Relaxed structures: HfFeBC

In HfFeBC, every Hf atom was replaced by Sc, Ti, Zr or Nb. Each began in the structure of HfFeBC, and the atoms and the lattice relaxed within its symmetry.

HfFeBC (P4/nmm), spin-polarized, not the ground state, relaxed in GAM (VASP) (doubtful):
{"group": "P4/nmm", "origin": 2, "cell": {"a": 3.295, "c": 7.615}, "sites": [["B", "2c", 0.25, 0.25, 0.1801], ["C", "2c", 0.25, 0.25, 0.3794], ["Fe", "2a", 0.25, 0.75, 0], ["Hf", "2c", 0.25, 0.25, 0.6729]]}

NbFeBC (P4/nmm), spin-polarized, relaxed in GAM (VASP) (doubtful):
{"group": "P4/nmm", "origin": 2, "cell": {"a": 3.217, "c": 7.495}, "sites": [["B", "2c", 0.25, 0.25, 0.1863], ["C", "2c", 0.25, 0.25, 0.3921], ["Fe", "2a", 0.25, 0.75, 0], ["Nb", "2c", 0.25, 0.25, 0.6833]]}

NbFeBC (P4/nmm), held on the lattice of HfFeBC, spin-polarized, relaxed in PBEsol (VASP):
{"group": "P4/nmm", "origin": 2, "cell": {"a": 3.289, "c": 7.616}, "sites": [["B", "2c", 0.25, 0.25, 0.1756], ["C", "2c", 0.25, 0.25, 0.379], ["Fe", "2a", 0.25, 0.75, 0], ["Nb", "2c", 0.25, 0.25, 0.6636]]}
